Relaxed surfaces of Nb12C8Se8K (P-3m1)

Miller indices refer to the conventional cell with roughly a = 6.5 Å, c = 14.3 Å. A slab's termination, or an adsorbate's site, needn't be the most stable one. Unless it was free, the lattice is the bulk crystal's, which may come from another functional.

A (0001) slab (16 C, 2 K, 24 Nb and 16 Se atoms), relaxed in r2SCAN:
58
Lattice="6.493 0 0 0 11.2461 0 0 0 29.7577" pbc="T T F"
K 0 0.012 8.101
Se 3.246 1.879 10.548
Se 0 1.903 10.571
Se 1.625 4.692 10.557
Se 4.868 4.692 10.557
Se 0 7.493 10.551
Se 3.246 7.487 10.554
Se 1.64 10.294 10.568
Se 4.853 10.294 10.568
Nb 1.63 0.94 12.371
Nb 4.863 0.94 12.371
Nb 0 3.762 12.375
Nb 3.246 3.752 12.369
Nb 1.623 6.562 12.371
Nb 4.87 6.562 12.371
Nb 0 9.362 12.372
Nb 3.246 9.361 12.374
C 0 1.875 13.592
C 3.246 1.873 13.593
C 1.624 4.688 13.6
C 4.869 4.688 13.6
C 0 7.5 13.597
C 3.246 7.497 13.598
C 1.624 10.307 13.591
C 4.869 10.307 13.591
Nb 0 0.001 14.878
Nb 1.623 2.812 14.879
Nb 4.87 2.812 14.879
Nb 0 5.627 14.879
Nb 3.246 5.622 14.879
Nb 1.623 8.435 14.879
Nb 4.87 8.435 14.879
Nb 3.246 11.242 14.879
C 1.622 0.935 16.158
C 4.871 0.935 16.158
C 3.246 3.748 16.166
C 0 3.751 16.164
C 1.623 6.562 16.167
C 4.87 6.562 16.167
C 0 9.372 16.159
C 3.246 9.369 16.161
Nb 0 1.871 17.388
Nb 3.246 1.862 17.383
Nb 1.617 4.683 17.387
Nb 4.876 4.683 17.387
Nb 0 7.509 17.384
Nb 3.246 7.507 17.385
Nb 1.623 10.307 17.387
Nb 4.87 10.307 17.387
Se 1.622 0.931 19.201
Se 4.871 0.931 19.201
Se 0 3.744 19.209
Se 3.246 3.72 19.186
Se 1.607 6.575 19.19
Se 4.886 6.575 19.19
Se 0 9.382 19.203
Se 3.246 9.377 19.206
K 3.246 5.611 21.656
